Relaxed crystal structures

Zn2TiO4 (P4322), relaxed in r2SCANh:
{"group": "P4_322", "cell": {"a": 5.986, "c": 8.363}, "sites": [["Zn", "4a", 0, 0.2431, 0], ["Zn", "4c", 0.2533, 0.2533, 0.625], ["Ti", "4b", 0.5, 0.2377, 0], ["O", "8d", 0.0248, 0.2651, 0.2504], ["O", "8d", 0.2652, 0.4842, 0.0171]]}

LiZnNbO4 (P4322), relaxed in r2SCANh:
{"group": "P4_322", "cell": {"a": 6.063, "c": 8.343}, "sites": [["Li", "4a", 0, 0.2157, 0], ["Zn", "4c", 0.2586, 0.2586, 0.625], ["Nb", "4b", 0.5, 0.2133, 0], ["O", "8d", 0.017, 0.2637, 0.253], ["O", "8d", 0.2661, 0.4817, 0.0162]]}

ZnInGaO4 (R3m), relaxed in r2SCANh:
{"group": "R3m", "cell": {"a": 3.3, "c": 25.697}, "sites": [["Zn", "3a", 0, 0, 0], ["In", "3a", 0, 0, 0.2156], ["Ga", "3a", 0, 0, 0.4317], ["O", "3a", 0, 0, 0.0978], ["O", "3a", 0, 0, 0.3553], ["O", "3a", 0, 0, 0.5074], ["O", "3a", 0, 0, 0.9234]]}

MgZnSnO4 (Imma), relaxed in r2SCANh:
{"group": "Imma", "cell": {"a": 5.989, "b": 6.2, "c": 8.565}, "sites": [["Mg", "4c", 0.25, 0.25, 0.25], ["Zn", "4e", 0, 0.25, 0.6405], ["Sn", "4a", 0, 0, 0], ["O", "8h", 0, 0.0191, 0.2359], ["O", "8i", 0.2331, 0.25, 0.0041]]}

NaZnAsO4 (P63), relaxed in r2SCANh:
{"group": "P6_3", "cell": {"a": 8.962, "c": 8.202}, "sites": [["Na", "2a", 0, 0, 0], ["Na", "2b", "1/3", "2/3", 0.008], ["Na", "2b", "1/3", "2/3", 0.4233], ["Zn", "6c", 0.0158, 0.3392, 0.3027], ["As", "6c", 0.0281, 0.342, 0.6957], ["O", "6c", 0.0968, 0.8739, 0.2025], ["O", "6c", 0.0988, 0.57, 0.2181], ["O", "6c", 0.1308, 0.3959, 0.5156], ["O", "6c", 0.1835, 0.4119, 0.8394]]}
